Relaxed structures from a DFT study of the gas-phase protolysis B(CH3)3 + HCOOH → B(CH3)2(OCHO) + CH4

They can include metastable forms and fragments. Learned potentials proposed many of the starting structures.

A free molecule (1 B, 3 C, 7 H and 2 O atoms, singlet), relaxed in ωB97X-D3(BJ):
13
pbc="F F F"
C 1.631 -0.583 0.706
H 1.452 -1.169 1.626
H 2.237 0.283 1.019
H 2.218 -1.208 0.017
B 0.245 -0.128 0.13
C -0.627 0.997 0.788
H -0.358 1.155 1.844
H -0.429 1.943 0.253
H -1.711 0.83 0.706
O -0.19 -0.843 -0.997
C -1.22 -0.497 -1.8
H -1.632 -1.395 -2.302
O -1.615 0.617 -1.989
